Relaxed structures: Pm-3m HoHg(111) on P63/mmc Ti2AlC(0001)

1 cell of HoHg(111) on 3 of Ti2AlC(0001), with [1-10] along [1-100]; the film is strained by +2.1% and +2.1% in the plane and −1.1% along its normal. The learned potential PET-MAD placed the film on the substrate, for up to three pairs of terminations. DFT then relaxed up to 6 Å on each side of the interface, with the rest of the substrate held and the rest of the film rigid, and the same atoms of each slab alone.

The interface (6 Al, 6 C, 6 Hg, 6 Ho and 12 Ti atoms), relaxed in r2SCAN+rVV10:
36
Lattice="0 5.2862 0 -4.578 -2.6431 0 0 0 38.4" pbc="T T F"
Al -4.572 -0.883 6.817
Al -3.046 1.76 6.817
Al -1.52 4.403 6.817
Ti -4.577 0.881 9.05
Ti -1.525 0.881 9.05
Ti -3.051 3.524 9.05
C -3.051 -0.001 10.213
C -4.577 2.642 10.213
C -1.525 2.642 10.213
Ti -4.577 -0.881 11.359
Ti -3.051 1.762 11.359
Ti -1.525 4.405 11.359
Al -3.052 -1.762 13.608
Al -1.526 0.881 13.608
Al 0 3.524 13.608
Ti -1.53 -0.879 15.865
Ti -3.055 1.764 15.863
Ti -0.003 1.764 15.873
C -3.052 0.001 17.029
C -0.007 0.001 17.029
C -1.529 2.649 17.029
Ti -4.575 0.893 18.158
Ti -1.539 0.883 18.159
Ti -3.05 3.518 18.157
Hg -1.535 4.394 20.403
Hg -0.002 1.754 20.833
Ho -3.054 1.754 21.141
Ho -1.529 4.403 23.337
Hg -3.056 1.761 24.241
Ho -0.002 1.757 25.25
Hg -1.528 4.4 26.295
Ho -3.054 1.753 27.361
Hg -0.006 1.761 28.444
Ho -1.533 4.393 29.531
Hg -3.057 1.755 30.814
Ho -0.008 1.753 31.467

The strained slab of Pm-3m HoHg(111) alone (6 Hg and 6 Ho atoms), relaxed in r2SCAN+rVV10:
12
Lattice="0 5.2862 0 -4.578 -2.6431 0 0 0 25.6" pbc="T T F"
Hg -1.541 -0.889 7.304
Ho -3.064 1.759 8.153
Hg -0.016 1.753 8.998
Ho -1.539 -0.885 10.183
Hg -3.078 1.737 11.232
Ho -0.017 1.751 12.221
Hg -1.542 4.394 13.265
Ho -3.069 1.747 14.332
Hg -0.021 1.755 15.414
Ho -1.548 4.387 16.501
Hg -3.072 1.749 17.784
Ho -0.023 1.748 18.437

The interface (6 Al, 6 C, 6 Hg, 6 Ho and 12 Ti atoms), relaxed in r2SCAN+rVV10:
36
Lattice="0 5.2862 0 -4.578 -2.6431 0 0 0 38.4" pbc="T T F"
Al -4.572 -0.883 6.912
Al -3.046 1.76 6.912
Al -1.52 4.403 6.912
Ti -4.577 0.881 9.145
Ti -1.525 0.881 9.145
Ti -3.051 3.524 9.145
C -3.051 -0.001 10.308
C -4.577 2.642 10.308
C -1.525 2.642 10.308
Ti -4.577 -0.881 11.454
Ti -3.051 1.762 11.454
Ti -1.525 4.405 11.454
Al -3.052 -1.762 13.703
Al -1.526 0.881 13.703
Al 0 3.524 13.703
Ti -3.056 1.756 15.952
Ti 0 1.756 15.97
Ti -1.531 4.398 15.972
C -3.062 -0.005 17.115
C -4.573 2.639 17.118
C -1.534 2.633 17.123
Ti -1.526 0.872 18.236
Ti -0.015 3.513 18.249
Ti -3.05 3.519 18.275
Hg -4.566 -1.278 20.701
Ho -3.052 1.358 20.762
Ho -1.548 3.98 22.042
Hg -3.084 1.29 23.573
Ho -0.032 1.3 24.136
Hg -1.599 3.892 25.388
Ho -3.125 1.249 26.433
Hg -0.073 1.254 27.475
Ho -1.6 3.889 28.526
Hg -3.125 1.253 29.714
Ho -0.068 1.249 30.599
Hg -1.594 3.892 31.506

The strained slab of Pm-3m HoHg(111) alone (6 Hg and 6 Ho atoms), relaxed in r2SCAN+rVV10:
12
Lattice="0 5.2862 0 -4.578 -2.6431 0 0 0 25.6" pbc="T T F"
Ho -3.109 1.277 7.36
Hg -0.067 1.259 8.01
Ho -1.581 3.936 9.212
Hg -3.11 1.294 10.316
Ho -0.06 1.29 11.263
Hg -1.598 3.912 12.325
Ho -3.124 1.268 13.37
Hg -0.073 1.274 14.412
Ho -1.599 3.909 15.463
Hg -3.124 1.273 16.651
Ho -0.067 1.269 17.537
Hg -1.594 3.912 18.444

The interface (6 Al, 6 C, 6 Hg, 6 Ho and 12 Ti atoms), relaxed in r2SCAN+rVV10:
36
Lattice="0 5.2862 0 -4.578 -2.6431 0 0 0 38.4" pbc="T T F"
Ti -4.577 -0.884 7.183
Ti -3.051 1.76 7.183
Ti -1.525 4.403 7.183
C -3.05 -0.003 8.333
C -4.576 2.64 8.333
C -1.524 2.64 8.333
Ti -4.575 0.878 9.481
Ti -1.523 0.879 9.481
Ti -3.049 3.522 9.481
Al -1.526 -0.881 11.74
Al -3.052 1.762 11.74
Al 0 1.762 11.74
Ti -3.062 -1.755 14.007
Ti -4.576 0.865 14.008
Ti -1.51 0.887 14.007
C -4.577 -2.628 15.155
C -3.062 -0.009 15.155
C -1.508 2.636 15.157
Ti -3.048 1.762 16.227
Ti -1.524 4.403 16.239
Ti -4.575 -0.88 16.444
Al -2.28 0.455 18.537
Al -4.561 1.724 18.537
Al -2.317 3.072 18.543
Ho -0.002 1.749 20.104
Hg -1.526 4.396 20.913
Ho -3.053 1.748 21.683
Hg -4.57 -0.884 23.104
Ho -1.522 4.392 23.933
Hg -3.066 1.718 25.012
Ho -0.014 1.718 26.057
Hg -1.54 4.366 27.099
Ho -3.067 1.715 28.15
Hg -0.014 1.722 29.338
Ho -1.535 4.361 30.223
Hg -3.061 1.718 31.13
